Relaxed point defects in WMo2Te6 (Cmcm)

Each is one defect in a periodic cell, named by the atoms that it adds and removes. Nearby atoms may have rearranged, and its site needn't be the most stable one. Unless it was free, the lattice is the bulk crystal's, which may come from another functional.

One interstitial Mo atom (Mo13Te36W6, charge +2), relaxed in r2SCAN+rVV10:
55
Lattice="5.3135 -9.2031 0 5.3135 9.2031 0 0 0 14.1809" pbc="T T T"
Te 5.316 -5.025 1.538
Te 3.645 -2.101 1.581
Te 6.968 -2.113 1.592
Te 5.303 0.997 1.691
Te 8.802 1.042 1.729
Te 1.816 1.051 1.728
Te 3.519 4.09 1.716
Te 5.306 7.109 1.739
Te 7.101 4.097 1.751
Mo 5.32 -9.189 3.522
W 5.318 -6.716 3.52
Mo 3.648 -4.059 3.522
Mo 7.016 -4.093 3.524
Mo 2.146 -1.217 3.523
Mo 8.491 -1.223 3.524
W 5.305 -1.045 3.524
Mo 7.021 2.045 3.521
Mo 3.598 2.067 3.523
W 5.293 5.064 3.521
Te 8.802 1.044 5.313
Te 1.815 1.052 5.319
Te 3.524 4.091 5.328
Te 7.102 4.096 5.293
Te 5.307 7.108 5.305
Te 5.305 0.998 5.354
Te 5.318 -5.028 5.504
Te 3.646 -2.102 5.469
Te 6.969 -2.115 5.456
Te 5.316 -7.151 8.84
Te 3.543 -4.085 8.84
Te 7.094 -4.083 8.836
Te 1.773 -1.014 8.826
Te 5.318 -1.006 8.846
Te 8.863 -1.013 8.831
Te 3.55 2.054 8.827
Te 7.089 2.056 8.822
Te 5.319 5.123 8.831
W 5.318 -5.108 10.625
Mo 3.534 -2.041 10.624
Mo 7.095 -2.044 10.625
Mo 1.78 1.02 10.623
W 5.32 1.041 10.624
Mo 8.845 1.025 10.627
Mo 3.546 4.09 10.623
Mo 7.083 4.084 10.624
W 5.317 7.164 10.625
Te 5.319 -7.151 12.41
Te 3.543 -4.085 12.409
Te 7.095 -4.085 12.41
Te 1.774 -1.013 12.421
Te 5.319 -1.006 12.403
Te 8.864 -1.014 12.42
Te 3.549 2.054 12.419
Te 7.088 2.056 12.429
Te 5.319 5.121 12.416

One interstitial Mo atom (Mo13Te36W6, charge +3, atomic moments summing to 2.7 μB), relaxed in r2SCAN+rVV10:
55
Lattice="5.3135 -9.2031 0 5.3135 9.2031 0 0 0 14.1809" pbc="T T T"
Te 5.31 -5.12 1.749
Te 3.536 -2.039 1.757
Te 7.076 -2.039 1.769
Te 1.759 1.02 1.773
Te 5.31 1.028 1.845
Te 8.855 1.019 1.772
Te 3.541 4.097 1.828
Te 7.072 4.098 1.835
Te 5.307 7.164 1.783
W 5.309 -7.146 3.566
Mo 3.566 -4.07 3.555
Mo 7.06 -4.079 3.558
Mo 1.779 -1.017 3.571
W 5.302 -1.044 3.569
Mo 8.848 -1.012 3.575
Mo 3.511 2.046 3.6
Mo 7.113 2.045 3.602
W 5.308 5.15 3.612
Te 5.309 -5.107 5.362
Te 3.541 -2.052 5.372
Te 7.068 -2.053 5.367
Te 1.749 1.019 5.379
Te 5.308 1.005 5.373
Te 8.866 1.021 5.386
Te 3.518 4.103 5.384
Te 7.097 4.107 5.38
Te 5.309 7.182 5.388
Te 5.314 -7.164 8.809
Te 3.561 -4.087 8.792
Te 7.068 -4.089 8.785
Te 1.767 -1.016 8.798
Te 5.314 -1.048 8.785
Te 8.867 -1.016 8.804
Te 3.525 2.027 8.79
Te 7.104 2.031 8.788
Te 5.314 5.129 8.799
W 5.313 -5.125 10.606
Mo 3.53 -2.052 10.601
Mo 7.089 -2.057 10.598
Mo 1.744 1.002 10.615
W 5.314 0.984 10.559
Mo 8.876 1.009 10.613
Mo 3.508 4.089 10.569
Mo 7.112 4.089 10.571
W 5.32 7.179 10.603
Te 3.55 2.037 12.336
Te 7.081 2.037 12.342
Te 5.312 5.105 12.324
Te 5.313 -7.152 12.422
Te 3.549 -4.089 12.4
Te 7.081 -4.088 12.402
Te 1.773 -1.029 12.415
Te 5.316 -1.03 12.389
Te 8.86 -1.03 12.404
Mo 5.311 3.068 14.176

One interstitial Mo atom (Mo13Te36W6, charge +1, atomic moments summing to 0.9 μB), relaxed in r2SCAN+rVV10:
55
Lattice="5.3135 -9.2031 0 5.3135 9.2031 0 0 0 14.1809" pbc="T T T"
Te 5.315 -5.002 1.551
Te 3.634 -2.108 1.576
Te 6.983 -2.11 1.59
Te 5.304 0.968 1.715
Te 1.812 1.063 1.735
Te 8.809 1.051 1.737
Te 3.514 4.086 1.726
Te 7.097 4.089 1.747
Te 5.305 7.105 1.76
Mo 5.324 -9.171 3.524
W 5.315 -6.7 3.523
Mo 7.011 -4.053 3.526
Mo 3.632 -4.035 3.523
Mo 2.15 -1.203 3.523
Mo 8.494 -1.205 3.527
W 5.307 -1.118 3.526
Mo 7.021 2.038 3.524
Mo 3.6 2.059 3.526
W 5.294 5.049 3.523
Te 5.307 0.968 5.335
Te 1.81 1.062 5.315
Te 8.81 1.054 5.311
Te 3.519 4.088 5.325
Te 7.098 4.089 5.301
Te 5.31 7.104 5.288
Te 5.313 -5.002 5.496
Te 3.634 -2.108 5.474
Te 6.984 -2.11 5.464
Te 5.317 -7.15 8.837
Te 3.542 -4.086 8.837
Te 7.096 -4.085 8.833
Te 1.774 -1.014 8.823
Te 5.318 -1.008 8.843
Te 8.865 -1.013 8.827
Te 3.552 2.053 8.823
Te 7.089 2.053 8.818
Te 5.32 5.123 8.827
W 5.318 -5.107 10.622
Mo 3.534 -2.042 10.623
Mo 7.095 -2.045 10.622
Mo 1.782 1.021 10.621
W 5.32 1.039 10.622
Mo 8.847 1.024 10.624
Mo 3.548 4.089 10.622
Mo 7.083 4.084 10.622
W 5.317 7.163 10.622
Te 5.319 -7.151 12.409
Te 3.543 -4.087 12.408
Te 7.096 -4.086 12.409
Te 1.773 -1.013 12.419
Te 5.319 -1.008 12.402
Te 8.864 -1.015 12.418
Te 3.55 2.052 12.419
Te 7.088 2.054 12.427
Te 5.319 5.122 12.416

Te in place of one W atom (Mo12Te37W5, charge +2, atomic moments summing to 1.6 μB), relaxed in r2SCAN+rVV10:
54
Lattice="5.3135 -9.2031 0 5.3135 9.2031 0 0 0 14.1809" pbc="T T T"
Te 3.542 -2.003 1.65
Te 5.33 -4.942 1.75
Te 7.067 -1.999 1.677
Te 2.036 1.024 1.669
Te 5.303 0.974 1.672
Te 8.576 1.01 1.661
Te 3.573 4.114 1.747
Te 7.087 4.102 1.76
Te 5.31 7.182 1.76
Mo 7.169 -3.956 3.517
Mo 3.495 -3.938 3.52
W 5.288 -1.027 3.545
Te 5.297 -7.982 3.618
Mo 1.853 -1.054 3.559
Mo 8.78 -1.035 3.562
Mo 6.922 2.033 3.566
Mo 3.711 2.057 3.562
W 5.329 5.116 3.553
Te 5.327 -5.115 5.079
Te 3.552 4.124 5.344
Te 7.104 4.11 5.335
Te 3.555 -2.04 5.421
Te 7.049 -2.041 5.397
Te 5.301 0.957 5.445
Te 5.312 7.179 5.356
Te 2.076 0.981 5.499
Te 8.54 0.974 5.51
Te 5.314 -7.156 8.84
Te 3.554 -4.099 8.837
Te 7.079 -4.1 8.831
Te 1.769 -1.03 8.844
Te 8.859 -1.032 8.845
Te 7.085 2.046 8.848
Te 5.316 5.113 8.844
Te 5.313 -1.031 8.855
Te 3.543 2.047 8.852
W 5.315 -5.121 10.639
Mo 3.533 -2.065 10.636
Mo 7.087 -2.067 10.637
Mo 1.763 1.011 10.634
W 5.311 1.015 10.634
Mo 8.854 1.011 10.633
Mo 3.534 4.086 10.635
Mo 7.088 4.084 10.635
W 5.313 7.149 10.637
Te 5.312 -7.16 12.431
Te 3.549 -4.1 12.435
Te 7.084 -4.098 12.437
Te 1.768 -1.026 12.431
Te 5.314 -1.028 12.417
Te 8.858 -1.028 12.427
Te 3.542 2.044 12.422
Te 7.084 2.044 12.422
Te 5.315 5.112 12.427

Te in place of one W atom (Mo12Te37W5, charge +4), relaxed in r2SCAN+rVV10:
54
Lattice="5.3135 -9.2031 0 5.3135 9.2031 0 0 0 14.1809" pbc="T T T"
Te 2.08 1.012 1.639
Te 5.301 0.96 1.591
Te 8.523 0.989 1.64
Te 3.544 -2.012 1.658
Te 7.061 -2.015 1.678
Te 3.564 4.109 1.708
Te 7.098 4.098 1.723
Te 5.308 7.14 1.76
Te 5.336 -5.034 1.923
Te 5.296 -8.024 3.547
Mo 7.212 -3.959 3.543
Mo 3.462 -3.944 3.539
Mo 1.849 -1.066 3.54
Mo 8.775 -1.054 3.546
W 5.292 -0.994 3.542
Mo 3.804 2.084 3.538
Mo 6.828 2.069 3.546
W 5.326 5.032 3.543
Te 5.333 -5.037 5.154
Te 5.311 7.141 5.327
Te 3.546 -2.012 5.425
Te 7.06 -2.019 5.405
Te 2.091 1.002 5.441
Te 3.565 4.107 5.376
Te 7.102 4.1 5.362
Te 5.298 0.959 5.494
Te 8.524 0.996 5.456
Te 5.313 -7.146 8.837
Te 3.551 -4.094 8.844
Te 7.076 -4.095 8.833
Te 1.765 -1.022 8.848
Te 8.858 -1.026 8.849
Te 5.314 5.119 8.848
Te 5.312 -1.025 8.861
Te 3.538 2.054 8.86
Te 7.087 2.053 8.856
W 5.315 -5.113 10.639
Mo 3.532 -2.062 10.637
Mo 7.085 -2.064 10.643
Mo 1.751 1.019 10.64
W 5.31 1.022 10.638
Mo 8.865 1.018 10.638
Mo 3.534 4.092 10.639
Mo 7.088 4.09 10.641
W 5.311 7.152 10.639
Te 5.313 -7.146 12.441
Te 3.556 -4.095 12.441
Te 7.079 -4.094 12.439
Te 1.769 -1.022 12.431
Te 5.314 -1.023 12.415
Te 8.863 -1.022 12.427
Te 3.542 2.053 12.419
Te 7.089 2.053 12.419
Te 5.317 5.119 12.431

Te in place of one W atom (Mo12Te37W5, charge -2), loosely relaxed in r2SCAN+rVV10:
54
Lattice="5.3135 -9.2031 0 5.3135 9.2031 0 0 0 14.1809" pbc="T T T"
Te 1.986 0.978 1.612
Te 8.607 0.962 1.586
Te 5.324 -4.991 1.696
Te 3.558 -2.061 1.682
Te 7.06 -2.06 1.723
Te 5.297 0.969 1.72
Te 3.553 4.1 1.776
Te 7.103 4.082 1.782
Te 5.315 7.195 1.774
Te 5.273 -7.757 3.546
Mo 3.518 -3.984 3.542
Mo 7.134 -4.007 3.549
W 5.29 -1.062 3.545
Mo 1.871 -1.044 3.544
Mo 8.778 -0.998 3.546
Mo 3.643 2.025 3.546
Mo 6.996 1.988 3.544
W 5.332 5.135 3.545
Te 3.554 4.101 5.318
Te 7.105 4.082 5.306
Te 5.316 7.195 5.317
Te 5.327 -4.99 5.394
Te 3.561 -2.064 5.406
Te 7.064 -2.055 5.371
Te 5.303 0.969 5.37
Te 1.99 0.974 5.474
Te 8.611 0.966 5.508
Te 5.313 -7.153 8.844
Te 3.549 -4.092 8.832
Te 7.083 -4.094 8.822
Te 1.771 -1.027 8.839
Te 5.311 -1.023 8.846
Te 8.86 -1.026 8.841
Te 3.547 2.053 8.842
Te 7.081 2.051 8.842
Te 5.315 5.117 8.835
W 5.316 -5.105 10.636
Mo 3.534 -2.058 10.641
Mo 7.087 -2.062 10.632
Mo 1.775 1.014 10.634
W 5.311 1.023 10.635
Mo 8.844 1.016 10.638
Mo 3.536 4.095 10.637
Mo 7.089 4.092 10.636
W 5.315 7.154 10.636
Te 5.314 -7.153 12.428
Te 3.55 -4.095 12.446
Te 7.084 -4.092 12.445
Te 1.77 -1.023 12.436
Te 5.317 -1.022 12.426
Te 8.858 -1.029 12.429
Te 3.545 2.051 12.429
Te 7.079 2.053 12.431
Te 5.317 5.117 12.438

Te in place of one W atom (Mo12Te37W5, charge +3, atomic moments summing to 0.9 μB), relaxed in r2SCAN+rVV10:
54
Lattice="5.3135 -9.2031 0 5.3135 9.2031 0 0 0 14.1809" pbc="T T T"
Te 3.537 -1.992 1.633
Te 2.042 1.018 1.643
Te 8.57 1.004 1.64
Te 7.069 -1.989 1.659
Te 5.304 0.966 1.658
Te 3.575 4.114 1.725
Te 7.082 4.102 1.739
Te 5.307 7.18 1.748
Te 5.331 -5 1.892
Mo 3.456 -3.915 3.516
Mo 7.206 -3.933 3.514
Mo 1.852 -1.052 3.546
W 5.289 -1.036 3.536
Mo 6.921 2.034 3.547
Mo 3.714 2.054 3.542
W 5.328 5.109 3.538
Te 5.299 -8.018 3.593
Mo 8.776 -1.034 3.55
Te 5.326 -5.06 5.059
Te 3.564 4.12 5.339
Te 7.094 4.11 5.332
Te 5.31 7.169 5.346
Te 3.549 -2.019 5.431
Te 7.052 -2.026 5.406
Te 5.302 0.955 5.428
Te 2.079 0.99 5.477
Te 8.537 0.982 5.491
Te 5.314 -7.154 8.842
Te 3.552 -4.101 8.845
Te 7.078 -4.103 8.837
Te 1.767 -1.033 8.853
Te 5.312 -1.033 8.862
Te 8.857 -1.035 8.853
Te 3.542 2.049 8.861
Te 7.082 2.047 8.857
Te 5.315 5.11 8.851
W 5.314 -5.12 10.644
Mo 3.536 -2.069 10.645
Mo 7.084 -2.073 10.648
Mo 1.757 1.01 10.643
W 5.31 1.014 10.643
Mo 8.862 1.012 10.64
Mo 3.535 4.085 10.645
Mo 7.09 4.082 10.646
W 5.312 7.146 10.644
Te 5.315 -7.155 12.44
Te 3.556 -4.103 12.446
Te 7.079 -4.102 12.445
Te 1.77 -1.028 12.435
Te 5.316 -1.029 12.422
Te 8.863 -1.028 12.43
Te 3.544 2.045 12.425
Te 7.089 2.045 12.425
Te 5.319 5.112 12.436

Te in place of one W atom (Mo12Te37W5, charge +1, atomic moments summing to 0.7 μB), relaxed in r2SCAN+rVV10:
54
Lattice="5.3135 -9.2031 0 5.3135 9.2031 0 0 0 14.1809" pbc="T T T"
Te 3.538 -2.006 1.649
Te 8.589 1.011 1.644
Te 7.072 -1.999 1.684
Te 2.027 1.018 1.652
Te 5.305 0.966 1.702
Te 5.329 -4.955 1.765
Te 3.575 4.108 1.759
Te 7.08 4.096 1.769
Te 5.307 7.204 1.77
Mo 7.159 -3.967 3.517
Mo 3.495 -3.943 3.522
W 5.285 -1.05 3.545
W 5.329 5.146 3.55
Te 5.301 -7.961 3.622
Mo 1.862 -1.029 3.559
Mo 8.771 -0.999 3.563
Mo 3.676 2.035 3.559
Mo 6.965 2.013 3.562
Te 5.322 -5.102 5.098
Te 3.557 4.117 5.328
Te 7.095 4.104 5.321
Te 5.31 7.195 5.347
Te 3.551 -2.039 5.422
Te 7.052 -2.042 5.391
Te 5.306 0.953 5.408
Te 2.066 0.98 5.512
Te 8.554 0.977 5.524
Te 5.314 -7.157 8.841
Te 3.553 -4.1 8.836
Te 7.08 -4.101 8.83
Te 1.769 -1.033 8.844
Te 8.858 -1.034 8.844
Te 3.545 2.046 8.849
Te 7.082 2.045 8.847
Te 5.315 5.111 8.841
Te 5.312 -1.031 8.851
W 5.315 -5.121 10.639
Mo 3.534 -2.065 10.637
Mo 7.086 -2.068 10.634
Mo 1.766 1.01 10.634
W 5.311 1.013 10.634
Mo 8.852 1.01 10.633
Mo 3.535 4.086 10.634
Mo 7.088 4.084 10.634
W 5.313 7.148 10.636
Te 5.313 -7.161 12.43
Te 3.548 -4.1 12.436
Te 7.085 -4.098 12.438
Te 1.768 -1.027 12.431
Te 5.315 -1.029 12.42
Te 8.859 -1.031 12.426
Te 3.544 2.043 12.422
Te 7.082 2.043 12.424
Te 5.316 5.111 12.429

Te in place of one W atom (Mo12Te37W5, charge -1, atomic moments summing to 0.8 μB), loosely relaxed in r2SCAN+rVV10:
54
Lattice="5.3135 -9.2031 0 5.3135 9.2031 0 0 0 14.1809" pbc="T T T"
Te 2.007 0.978 1.6
Te 8.6 0.966 1.579
Te 5.323 -5.008 1.747
Te 3.543 -2.045 1.679
Te 7.068 -2.04 1.727
Te 5.299 0.957 1.692
Te 3.546 4.099 1.773
Te 7.108 4.084 1.786
Te 5.315 7.186 1.769
Te 5.285 -7.812 3.546
Mo 3.533 -3.969 3.544
Mo 7.12 -4.003 3.547
W 5.278 -1.055 3.546
Mo 1.856 -1.034 3.545
Mo 8.797 -0.987 3.546
Mo 3.67 2.019 3.546
Mo 6.97 1.981 3.545
W 5.326 5.129 3.545
Te 5.325 -5.007 5.344
Te 3.547 4.1 5.319
Te 7.109 4.083 5.304
Te 5.316 7.186 5.321
Te 3.545 -2.046 5.41
Te 7.07 -2.039 5.365
Te 5.303 0.958 5.398
Te 2.009 0.975 5.487
Te 8.601 0.968 5.516
Te 5.314 -7.152 8.845
Te 3.548 -4.091 8.834
Te 7.084 -4.092 8.826
Te 1.77 -1.025 8.84
Te 5.311 -1.023 8.848
Te 8.859 -1.025 8.842
Te 3.546 2.052 8.844
Te 7.081 2.052 8.843
Te 5.315 5.117 8.841
W 5.316 -5.105 10.636
Mo 3.532 -2.056 10.639
Mo 7.088 -2.06 10.633
Mo 1.774 1.014 10.635
W 5.311 1.024 10.635
Mo 8.845 1.016 10.636
Mo 3.534 4.093 10.636
Mo 7.09 4.09 10.636
W 5.315 7.157 10.636
Te 5.314 -7.152 12.426
Te 3.55 -4.092 12.441
Te 7.084 -4.09 12.443
Te 1.77 -1.022 12.435
Te 5.317 -1.022 12.423
Te 8.859 -1.028 12.428
Te 3.545 2.051 12.427
Te 7.08 2.053 12.428
Te 5.317 5.118 12.431

Te in place of one Mo atom (Mo11Te37W6, charge +2, atomic moments summing to 1.6 μB), relaxed in r2SCAN+rVV10:
54
Lattice="5.3135 -9.2031 0 5.3135 9.2031 0 0 0 14.1809" pbc="T T T"
Te 1.457 0.987 1.635
Te 5.598 0.98 1.629
Te 8.835 0.956 1.63
Te 3.543 -2.025 1.731
Te 7.09 -2.031 1.662
Te 5.293 7.176 1.694
Te 5.322 -5.109 1.759
Te 7.102 4.112 1.754
Te 3.556 4.162 1.888
W 5.108 -7.173 3.544
Mo 3.564 -4.079 3.543
Mo 7.039 -3.943 3.547
W 5.386 -1.076 3.542
Mo 1.713 -1.042 3.543
Mo 8.828 -1.014 3.545
Te 3.531 1.241 3.535
Mo 7.273 2.037 3.539
W 5.396 5.237 3.55
Te 3.559 4.187 5.24
Te 5.322 -5.108 5.329
Te 7.106 4.11 5.334
Te 3.544 -2.024 5.353
Te 7.09 -2.025 5.429
Te 1.466 0.998 5.446
Te 5.599 0.98 5.446
Te 5.297 7.181 5.398
Te 8.833 0.958 5.456
Te 3.547 -4.089 8.842
Te 7.093 -4.094 8.833
Te 1.774 -1.024 8.841
Te 3.543 2.047 8.835
Te 7.083 2.051 8.849
Te 5.311 5.11 8.842
Te 5.313 -7.152 8.856
Te 5.311 -1.022 8.851
Te 8.857 -1.028 8.852
W 5.32 -5.107 10.637
Mo 3.534 -2.052 10.637
Mo 7.081 -2.064 10.635
Mo 1.776 1.013 10.636
W 5.306 1.023 10.636
Mo 8.846 1.016 10.636
Mo 3.535 4.082 10.637
Mo 7.084 4.086 10.637
W 5.317 7.149 10.637
Te 5.313 -7.151 12.415
Te 3.547 -4.09 12.432
Te 7.093 -4.094 12.441
Te 1.773 -1.024 12.431
Te 5.311 -1.022 12.422
Te 8.856 -1.029 12.42
Te 3.542 2.047 12.437
Te 7.082 2.049 12.425
Te 5.31 5.111 12.431

Te in place of one Mo atom (Mo11Te37W6, charge +4), relaxed in r2SCAN+rVV10:
54
Lattice="5.3135 -9.2031 0 5.3135 9.2031 0 0 0 14.1809" pbc="T T T"
Te 8.838 0.959 1.578
Te 5.32 -5.107 1.734
Te 7.09 -2.017 1.652
Te 1.425 0.988 1.659
Te 5.621 1.008 1.665
Te 7.105 4.114 1.708
Te 5.292 7.181 1.68
Te 3.543 -2.052 1.754
Te 3.56 4.17 1.923
W 5.029 -7.134 3.549
Mo 3.542 -4.154 3.544
Mo 7.003 -3.939 3.539
Mo 1.693 -1.066 3.548
W 5.399 -1.085 3.544
Mo 8.832 -0.991 3.544
Mo 7.357 2.091 3.54
W 5.442 5.24 3.545
Te 3.515 1.176 3.556
Te 3.559 4.166 5.156
Te 3.545 -2.053 5.338
Te 5.323 -5.104 5.355
Te 7.093 -2.021 5.433
Te 1.424 0.995 5.446
Te 5.637 0.994 5.429
Te 7.106 4.112 5.378
Te 5.292 7.176 5.407
Te 8.833 0.958 5.512
Te 3.545 -4.086 8.847
Te 7.096 -4.097 8.835
Te 1.774 -1.025 8.843
Te 5.308 -1.02 8.849
Te 3.54 2.056 8.832
Te 5.308 5.11 8.835
Te 5.317 -7.149 8.857
Te 8.858 -1.026 8.858
Te 7.081 2.054 8.853
W 5.324 -5.11 10.638
Mo 7.078 -2.067 10.631
Mo 3.537 -2.048 10.638
Mo 1.784 1.013 10.636
W 5.295 1.024 10.634
Mo 8.849 1.024 10.635
Mo 3.542 4.091 10.637
Mo 7.08 4.083 10.637
W 5.317 7.143 10.641
Te 5.32 -7.149 12.414
Te 3.548 -4.087 12.426
Te 7.1 -4.094 12.441
Te 1.778 -1.021 12.431
Te 5.313 -1.02 12.422
Te 8.858 -1.025 12.411
Te 3.545 2.055 12.439
Te 7.084 2.052 12.419
Te 5.311 5.111 12.431

Te in place of one Mo atom (Mo11Te37W6, charge -2), relaxed in r2SCAN+rVV10:
54
Lattice="5.3135 -9.2031 0 5.3135 9.2031 0 0 0 14.1809" pbc="T T T"
Te 1.521 0.967 1.599
Te 5.53 0.968 1.62
Te 7.101 -2.067 1.679
Te 8.835 0.966 1.706
Te 3.555 4.204 1.708
Te 5.291 7.144 1.725
Te 5.327 -5.128 1.776
Te 3.549 -2.011 1.767
Te 7.096 4.097 1.783
W 5.205 -7.208 3.544
Mo 3.568 -4.069 3.545
Mo 7.046 -3.986 3.541
W 5.418 -1.062 3.544
Mo 8.829 -1.052 3.546
Mo 1.7 -1.004 3.545
Te 3.509 1.441 3.545
Mo 7.2 2.013 3.547
W 5.364 5.195 3.551
Te 5.328 -5.128 5.311
Te 3.55 -2.012 5.322
Te 7.098 4.097 5.313
Te 7.104 -2.07 5.409
Te 8.842 0.967 5.385
Te 3.556 4.205 5.384
Te 5.296 7.15 5.37
Te 1.525 0.971 5.495
Te 5.531 0.964 5.465
Te 3.546 -4.087 8.828
Te 7.089 -4.09 8.83
Te 1.772 -1.023 8.839
Te 5.313 -1.02 8.847
Te 8.853 -1.026 8.84
Te 3.542 2.049 8.835
Te 7.084 2.056 8.84
Te 5.311 5.113 8.828
Te 5.309 -7.147 8.851
W 5.315 -5.099 10.636
Mo 3.537 -2.054 10.636
Mo 7.082 -2.058 10.64
Mo 1.768 1.017 10.637
W 5.313 1.026 10.634
Mo 8.844 1.018 10.635
Mo 3.537 4.091 10.635
Mo 7.086 4.096 10.636
W 5.312 7.15 10.631
Te 5.307 -7.146 12.421
Te 3.546 -4.087 12.444
Te 7.09 -4.092 12.448
Te 1.771 -1.027 12.429
Te 5.312 -1.016 12.429
Te 8.86 -1.025 12.431
Te 3.542 2.049 12.436
Te 7.083 2.055 12.431
Te 5.311 5.115 12.436

Te in place of one Mo atom (Mo11Te37W6, charge +3, atomic moments summing to 0.7 μB), relaxed in r2SCAN+rVV10:
54
Lattice="5.3135 -9.2031 0 5.3135 9.2031 0 0 0 14.1809" pbc="T T T"
Te 1.43 0.983 1.623
Te 5.628 0.989 1.627
Te 8.833 0.956 1.58
Te 5.333 -5.102 1.745
Te 3.549 -2.045 1.737
Te 7.101 -2.042 1.671
Te 7.093 4.118 1.728
Te 5.288 7.165 1.698
Te 3.562 4.139 1.913
W 5.044 -7.143 3.532
Mo 3.549 -4.126 3.54
Mo 1.71 -1.058 3.532
W 5.391 -1.081 3.534
Mo 8.835 -0.987 3.544
Te 3.524 1.224 3.5
Mo 7.343 2.082 3.533
Mo 7.04 -3.95 3.561
W 5.4 5.229 3.555
Te 5.324 -5.108 5.343
Te 3.545 -2.041 5.332
Te 3.556 4.211 5.294
Te 7.092 -2.016 5.425
Te 1.453 1.006 5.418
Te 5.612 1.005 5.409
Te 7.104 4.113 5.36
Te 5.3 7.183 5.398
Te 8.84 0.966 5.494
Te 3.546 -4.089 8.849
Te 7.092 -4.095 8.838
Te 1.774 -1.024 8.845
Te 5.311 -1.021 8.849
Te 3.542 2.046 8.836
Te 5.311 5.11 8.846
Te 5.317 -7.154 8.858
Te 8.859 -1.028 8.857
Te 7.082 2.05 8.852
W 5.319 -5.111 10.64
Mo 3.535 -2.051 10.641
Mo 7.076 -2.066 10.636
Mo 1.776 1.01 10.641
W 5.303 1.021 10.638
Mo 8.847 1.018 10.639
Mo 3.535 4.081 10.638
Mo 7.081 4.083 10.644
W 5.316 7.147 10.644
Te 5.314 -7.152 12.417
Te 3.543 -4.089 12.431
Te 7.092 -4.096 12.441
Te 1.771 -1.025 12.434
Te 5.311 -1.021 12.425
Te 8.852 -1.028 12.418
Te 3.541 2.048 12.44
Te 7.078 2.046 12.425
Te 5.305 5.11 12.434

Te in place of one Mo atom (Mo11Te37W6, charge +1, atomic moments summing to 0.7 μB), relaxed in r2SCAN+rVV10:
54
Lattice="5.3135 -9.2031 0 5.3135 9.2031 0 0 0 14.1809" pbc="T T T"
Te 1.475 0.985 1.614
Te 5.591 0.978 1.615
Te 3.541 -2.012 1.741
Te 7.084 -2.034 1.666
Te 8.836 0.951 1.665
Te 5.297 7.179 1.704
Te 5.318 -5.114 1.773
Te 7.111 4.109 1.762
Te 3.556 4.162 1.895
W 5.151 -7.199 3.543
Mo 3.564 -4.052 3.545
W 5.389 -1.051 3.541
Mo 1.71 -1.012 3.543
Mo 8.821 -1.032 3.545
Te 3.529 1.262 3.532
Mo 7.238 2.027 3.54
W 5.392 5.222 3.547
Mo 7.035 -3.953 3.553
Te 3.553 4.188 5.238
Te 5.314 -5.116 5.32
Te 3.542 -2.009 5.345
Te 7.114 4.107 5.326
Te 7.081 -2.018 5.428
Te 8.838 0.955 5.42
Te 5.299 7.182 5.389
Te 1.483 0.992 5.467
Te 5.588 0.986 5.456
Te 3.546 -4.091 8.839
Te 7.091 -4.095 8.832
Te 1.773 -1.026 8.84
Te 8.855 -1.03 8.848
Te 3.543 2.046 8.835
Te 7.085 2.05 8.846
Te 5.311 5.109 8.84
Te 5.311 -7.152 8.855
Te 5.31 -1.024 8.851
W 5.319 -5.107 10.637
Mo 3.534 -2.054 10.636
Mo 7.082 -2.065 10.637
Mo 1.774 1.012 10.635
W 5.309 1.022 10.636
Mo 8.845 1.013 10.636
Mo 3.535 4.082 10.636
Mo 7.084 4.086 10.637
W 5.316 7.148 10.635
Te 5.311 -7.152 12.416
Te 3.547 -4.091 12.434
Te 7.092 -4.095 12.442
Te 1.773 -1.028 12.43
Te 5.311 -1.023 12.422
Te 8.858 -1.031 12.423
Te 3.543 2.046 12.436
Te 7.085 2.049 12.426
Te 5.311 5.11 12.431

Te in place of one Mo atom (Mo11Te37W6, charge -1, atomic moments summing to 0.8 μB), relaxed in r2SCAN+rVV10:
54
Lattice="5.3135 -9.2031 0 5.3135 9.2031 0 0 0 14.1809" pbc="T T T"
Te 1.513 0.975 1.596
Te 5.551 0.961 1.612
Te 7.093 -2.059 1.682
Te 8.844 0.957 1.682
Te 5.303 7.164 1.725
Te 5.323 -5.124 1.775
Te 3.549 -2.015 1.764
Te 7.086 4.097 1.782
Te 3.555 4.189 1.756
W 5.185 -7.202 3.545
Mo 3.56 -4.071 3.546
Mo 7.051 -3.985 3.543
W 5.409 -1.059 3.544
Mo 1.717 -0.993 3.545
Mo 8.825 -1.048 3.545
Te 3.519 1.395 3.544
Mo 7.229 2.001 3.545
W 5.343 5.206 3.548
Te 5.324 -5.124 5.314
Te 3.55 -2.014 5.326
Te 7.087 4.097 5.31
Te 3.556 4.191 5.336
Te 7.095 -2.061 5.407
Te 8.849 0.957 5.408
Te 5.305 7.166 5.367
Te 1.516 0.977 5.498
Te 5.552 0.959 5.473
Te 3.544 -4.086 8.833
Te 7.087 -4.089 8.831
Te 1.772 -1.022 8.839
Te 5.311 -1.02 8.849
Te 8.853 -1.025 8.843
Te 3.542 2.05 8.836
Te 7.083 2.056 8.842
Te 5.311 5.116 8.834
Te 5.308 -7.148 8.853
W 5.315 -5.101 10.636
Mo 3.535 -2.051 10.635
Mo 7.081 -2.057 10.639
Mo 1.769 1.016 10.636
W 5.311 1.027 10.635
Mo 8.843 1.019 10.635
Mo 3.535 4.092 10.635
Mo 7.084 4.094 10.636
W 5.313 7.153 10.633
Te 5.308 -7.147 12.418
Te 3.545 -4.086 12.439
Te 7.089 -4.09 12.444
Te 1.771 -1.025 12.43
Te 5.311 -1.017 12.426
Te 8.859 -1.024 12.429
Te 3.541 2.05 12.435
Te 7.083 2.054 12.43
Te 5.311 5.117 12.434
